Relaxed point defects in Pd2Hf (I4/mmm)

Each is one defect in a periodic cell, named by the atoms that it adds and removes. Nearby atoms may have rearranged, and its site needn't be the most stable one. Unless it was free, the lattice is the bulk crystal's, which may come from another functional.

One Pd vacancy (Hf16Pd31), relaxed in r2SCAN:
47
Lattice="6.8093 6.8093 0 -6.8093 6.8093 0 0 -6.8093 8.713" pbc="T T T"
Hf -3.405 3.405 0.016
Hf 3.405 3.405 0.016
Pd -1.648 1.648 1.428
Pd 1.648 1.648 1.428
Pd -1.699 5.11 1.389
Pd 1.699 5.11 1.389
Pd -5.161 5.161 1.428
Pd 5.161 5.161 1.428
Pd -1.699 8.508 1.389
Pd 1.699 8.508 1.389
Pd -3.405 3.405 2.913
Pd 0 3.406 2.939
Pd 3.405 3.405 2.913
Pd -3.403 6.809 2.939
Pd 0 6.809 2.94
Pd 3.403 6.809 2.939
Pd 0 10.212 2.939
Hf -1.702 1.702 4.322
Hf 1.702 1.702 4.322
Hf -5.107 5.107 4.322
Hf -1.703 5.107 4.348
Hf 1.703 5.107 4.348
Hf 5.107 5.107 4.322
Hf -1.703 8.512 4.348
Hf 1.703 8.512 4.348
Pd 0 0 5.624
Pd 0 -3.414 5.748
Pd -3.414 0 5.748
Pd 3.414 0 5.748
Pd -3.405 3.405 5.725
Pd 0 3.414 5.748
Pd 3.405 3.405 5.725
Pd 0 6.809 5.775
Pd -1.698 -1.698 7.283
Pd 1.698 -1.698 7.283
Pd -5.091 1.719 7.306
Pd -1.698 1.698 7.283
Pd 1.698 1.698 7.283
Pd 5.091 1.719 7.306
Pd -1.719 5.091 7.306
Pd 1.719 5.091 7.306
Hf 0 -3.404 8.705
Hf -3.404 0 8.705
Hf 0 0 8.688
Hf 3.404 0 8.705
Hf 0 3.404 8.705
Hf 0 6.809 8.665
